Relaxed crystal structures

MnSiN2 (Pna21), relaxed in HSE06:
{"group": "Pna2_1", "cell": {"a": 5.255, "b": 6.478, "c": 5.071}, "sites": [["Mn", "4a", 0.0778, 0.1241, 0], ["Si", "4a", 0.0682, 0.6251, 0.0049], ["N", "4a", 0.0491, 0.5918, 0.3459], ["N", "4a", 0.113, 0.1591, 0.4166]]}

MnGeN2 (Pna21), relaxed in HSE06:
{"group": "Pna2_1", "cell": {"a": 5.477, "b": 6.643, "c": 5.25}, "sites": [["Mn", "4a", 0.079, 0.1242, 0], ["Ge", "4a", 0.0715, 0.6253, 0.0028], ["N", "4a", 0.0602, 0.6033, 0.3562], ["N", "4a", 0.1038, 0.1477, 0.4024]]}

MnTiN2 (Pna21), relaxed in HSE06:
{"group": "Pna2_1", "cell": {"a": 5.705, "b": 6.682, "c": 5.214}, "sites": [["Mn", "4a", 0.0855, 0.1247, 0], ["Ti", "4a", 0.0796, 0.6263, 0.0055], ["N", "4a", 0.0659, 0.6085, 0.3715], ["N", "4a", 0.0962, 0.1414, 0.407]]}

MnZrN2 (Pnma), relaxed in HSE06:
{"group": "Pnma", "cell": {"a": 6.448, "b": 4.473, "c": 7.41}, "sites": [["Mn", "4c", 0.079, 0.25, 0.119], ["Zr", "4c", 0.09, 0.25, 0.631], ["N", "4c", 0.4163, 0.25, 0.6332], ["N", "4c", 0.42, 0.25, 0.1122]]}

ZnZrN2 (Pna21), no spin, relaxed in HSE06:
{"group": "Pna2_1", "cell": {"a": 6.048, "b": 6.854, "c": 5.242}, "sites": [["Zn", "4a", 0.0828, 0.1249, 0], ["Zr", "4a", 0.0951, 0.6271, -0.0029], ["N", "4a", 0.081, 0.6202, 0.3936], ["N", "4a", 0.0757, 0.1262, 0.3926]]}

CuTaN2 (Pna21), relaxed in HSE06:
{"group": "Pna2_1", "cell": {"a": 5.727, "b": 6.572, "c": 5.442}, "sites": [["Cu", "4a", 0.1054, 0.1257, 0], ["Ta", "4a", 0.0922, 0.6223, -0.0146], ["N", "4a", 0.0608, 0.6122, 0.3414], ["N", "4a", 0.0815, 0.1407, 0.3807]]}

MnHfN2 (Pna21), relaxed in HSE06:
{"group": "Pna2_1", "cell": {"a": 6.05, "b": 6.938, "c": 5.335}, "sites": [["Mn", "4a", 0.0825, 0.1225, 0], ["Hf", "4a", 0.0877, 0.6266, 0.002], ["N", "4a", 0.0766, 0.6172, 0.3871], ["N", "4a", 0.0854, 0.1327, 0.3975]]}

YGaN2 (Pna21), relaxed in HSEsol:
{"group": "Pna2_1", "cell": {"a": 6.02, "b": 7.097, "c": 5.227}, "sites": [["Y", "4a", 0.1062, 0.122, 0], ["Ga", "4a", 0.0722, 0.6283, 0.0204], ["N", "4a", 0.0419, 0.6045, 0.388], ["N", "4a", 0.1036, 0.1432, 0.4418]]}
